Relaxed structures: Fm-3m KI(100) on Pnma SrCaSn(100)

2 cells of KI(100) on 1 of SrCaSn(100), with [011] along [010]; the film is strained by +3.7% and −3.1% in the plane and +0.2% along its normal. The learned potential PET-MAD placed the film on the substrate, for up to three pairs of terminations. DFT then relaxed up to 6 Å on each side of the interface, with the rest of the substrate held and the rest of the film rigid, and the same atoms of each slab alone.

The interface (12 Ca, 12 I, 12 K, 12 Sn and 12 Sr atoms), relaxed in r2SCAN+rVV10:
60
Lattice="5.1412 0 0 0 9.6068 0 0 0 57.6" pbc="T T F"
Sr 1.284 7.885 6.553
Ca 1.282 3.959 7.188
Sn 3.857 5.95 7.807
Sn 1.285 1.097 8.399
Ca 3.857 9.056 9.044
Sr 3.857 3.086 10.013
Sr 1.288 6.578 10.443
Ca 1.284 0.694 11.553
Sn 3.856 8.554 12.254
Sn 1.285 3.751 12.488
Ca 3.856 5.484 13.22
Sr 3.856 1.752 14.293
Sr 1.285 7.855 14.657
Ca 1.285 4.123 15.73
Sn 3.856 5.856 16.463
Sn 1.285 1.053 16.696
Ca 3.856 8.927 17.429
Sr 3.856 3.052 18.502
Sr 1.285 6.555 18.866
Ca 1.285 0.68 19.939
Sn 3.856 8.554 20.671
Sn 1.285 3.751 20.905
Ca 3.856 5.484 21.638
Sr 3.856 1.752 22.711
Sr 1.285 7.855 23.074
Ca 1.285 4.123 24.147
Sn 3.856 5.856 24.88
Sn 1.285 1.053 25.113
Ca 3.856 8.902 25.86
Sr 3.857 3.066 26.893
Sr 1.286 6.506 27.398
Ca 1.286 0.581 28.315
Sn 3.857 8.535 29.065
Sn 1.288 3.707 29.498
Ca 3.859 5.633 30.252
Sr 3.858 1.855 30.682
K 1.291 8.356 32.46
I 3.863 6.012 33.412
K 1.293 3.634 33.586
I 3.865 1.096 33.77
I 1.315 3.601 37.038
K 3.885 6.04 37.029
I 1.315 8.384 36.968
K 3.887 1.143 37.163
I 3.89 1.192 40.552
K 1.32 3.594 40.552
I 3.89 5.996 40.552
K 1.32 8.398 40.552
K 3.89 1.192 44.065
I 1.32 3.594 44.065
K 3.89 5.996 44.065
I 1.32 8.398 44.065
I 3.896 1.201 47.552
K 1.329 3.603 47.576
I 3.896 6.005 47.552
K 1.329 8.406 47.576
K 3.896 1.199 51.02
K 3.896 6.002 51.02
I 1.323 3.602 51.083
I 1.323 8.406 51.083

The strained slab of Fm-3m KI(100) alone (12 I and 12 K atoms), relaxed in r2SCAN+rVV10:
24
Lattice="5.1412 0 0 0 9.6068 0 0 0 30.72" pbc="T T F"
I 3.914 1.213 6.586
K 1.344 3.613 6.649
I 3.914 6.017 6.586
K 1.344 8.416 6.649
K 3.913 1.208 10.092
I 1.341 3.612 10.117
K 3.913 6.012 10.092
I 1.341 8.415 10.117
I 3.91 1.204 13.603
K 1.339 3.606 13.603
I 3.91 6.008 13.603
K 1.339 8.409 13.603
K 3.91 1.204 17.116
I 1.339 3.606 17.116
K 3.91 6.008 17.116
I 1.339 8.409 17.116
I 3.916 1.213 20.602
K 1.349 3.614 20.627
I 3.916 6.016 20.602
K 1.349 8.418 20.627
K 3.915 1.21 24.071
I 1.343 3.614 24.134
K 3.915 6.014 24.071
I 1.343 8.417 24.134
